Relaxed point defects in Sr3Ge2Sb4 (P21/c)

Each is one defect in a periodic cell, named by the atoms that it adds and removes. Nearby atoms may have rearranged, and its site needn't be the most stable one. Unless it was free, the lattice is the bulk crystal's, which may come from another functional.

One Sr vacancy (Ge16Sb32Sr23), relaxed in r2SCAN:
71
Lattice="2.9517 9.8377 -7.42 2.9517 -9.8377 -7.42 -7.5077 0 -22.2616" pbc="T T T"
Sr -3.766 -1.225 -31.536
Sb -2.226 -3.611 -29.787
Sb -2.556 1.189 -29.549
Ge -0.577 -2.18 -28.274
Sr -5.272 6.117 -27.846
Sr -1.233 3.664 -27.729
Ge -1.716 -0.124 -27.44
Sb -3.76 -1.345 -26.243
Sb -4.65 -5.615 -26.12
Sb -3.735 8.562 -26.099
Sb 0.001 -3.488 -25.983
Sb 0.07 1.096 -25.916
Sb -4.062 3.709 -25.892
Ge -2.159 -2.652 -24.622
Ge -2.072 7.117 -24.567
Sr -6.637 -1.126 -24.151
Sr -2.73 1.264 -24.07
Sr -2.79 -8.585 -24.029
Sr 1.6 -1.255 -24.034
Ge -3.405 -4.674 -23.882
Ge -3.232 5.064 -23.783
Sb -1.56 -5.959 -22.407
Sb -5.281 -3.579 -22.34
Sb -1.465 -1.432 -22.328
Sb -1.423 8.447 -22.328
Sb -1.472 3.844 -22.218
Sb -5.542 1.275 -22.136
Ge -3.556 -2.189 -20.848
Sr -0.275 1.221 -20.463
Sr 0.061 -3.726 -20.395
Sr 0.099 6.166 -20.362
Sr -4.249 3.75 -20.33
Ge -4.693 -0.109 -20.077
Sb 1.394 -1.166 -18.651
Sb -2.887 -3.465 -18.595
Sb -2.996 1.155 -18.494
Sb 1.287 3.46 -18.504
Ge 3.057 0.104 -17.038
Sr 2.597 -3.714 -16.771
Sr -1.712 -6.168 -16.714
Sr -1.331 -1.2 -16.672
Sr -1.679 3.724 -16.73
Ge 1.943 2.175 -16.237
Sb 3.935 -1.281 -14.981
Sb -0.15 -3.836 -14.89
Sb -0.156 -8.448 -14.769
Sb -0.164 1.437 -14.775
Sb 3.665 3.57 -14.799
Sb -0.072 5.962 -14.724
Ge 1.573 -5.034 -13.283
Ge 1.814 4.693 -13.309
Sr 1.099 -1.275 -13.062
Sr -3.19 1.254 -13.06
Sr 1.24 8.563 -13.077
Sr 5.03 1.139 -12.964
Ge 0.464 -7.129 -12.523
Ge 0.536 2.708 -12.508
Sb 3.244 5.845 -11.324
Sb 2.421 -3.687 -11.2
Sb -1.654 -1.073 -11.163
Sb -1.608 3.512 -11.11
Sb 2.12 -8.532 -10.968
Sb 2.116 1.239 -10.967
Ge 0.129 0.061 -9.553
Sr -0.358 -3.656 -9.326
Sr 3.631 -6.045 -9.168
Ge -1.016 2.163 -8.851
Sr 3.494 3.522 -8.939
Sb 1.012 -1.281 -7.494
Sb 0.585 3.599 -7.255
Sr 2.138 1.154 -5.491
